Relaxed surfaces of Pb2O2TlBr (Cmcm)

Miller indices refer to the conventional cell with roughly a = 5.6 Å, b = 20.3 Å, c = 5.6 Å. A slab's termination, or an adsorbate's site, needn't be the most stable one. Unless it was free, the lattice is the bulk crystal's, which may come from another functional.

A (010) slab (2 Br, 4 O, 4 Pb and 2 Tl atoms), relaxed in r2SCAN+rVV10 with the first 3 atoms held:
12
Lattice="5.5572 0 0 0 5.5572 0 0 0 22.318" pbc="T T F"
Pb 2.779 1.389 9.6
Pb 0 4.168 9.599
Tl 2.779 4.168 12.219
Pb 0 1.389 7.181
Pb 2.779 4.168 7.179
O 1.39 -0.001 8.389
O 4.167 -0.001 8.389
O 1.39 2.779 8.389
O 4.167 2.779 8.389
Br 2.779 1.389 13.713
Br 0 4.168 13.712
Tl 0 1.389 15.177

A (010) slab (4 Br, 8 O, 8 Pb and 4 Tl atoms), relaxed in r2SCAN+rVV10 with the first 12 atoms held:
24
Lattice="5.5572 0 0 0 5.5572 0 0 0 32.835" pbc="T T F"
Tl 2.779 4.168 12.219
Br 2.779 1.389 13.665
Br 0 4.168 13.663
Tl 0 1.389 15.108
Pb 2.779 1.389 17.728
Pb 0 4.168 17.727
O 1.388 0 18.922
O 4.169 0 18.922
O 1.388 2.779 18.922
O 4.169 2.779 18.922
Pb 0 1.389 20.117
Pb 2.779 4.168 20.116
Pb 0 1.389 7.091
Pb 2.779 4.168 7.09
O 1.391 0 8.3
O 4.166 0 8.3
O 1.391 2.778 8.3
O 4.166 2.778 8.3
Pb 2.779 1.389 9.513
Pb 0 4.168 9.509
Tl 0 4.168 22.813
Br 0 1.389 24.292
Br 2.779 4.168 24.292
Tl 2.779 1.389 25.754
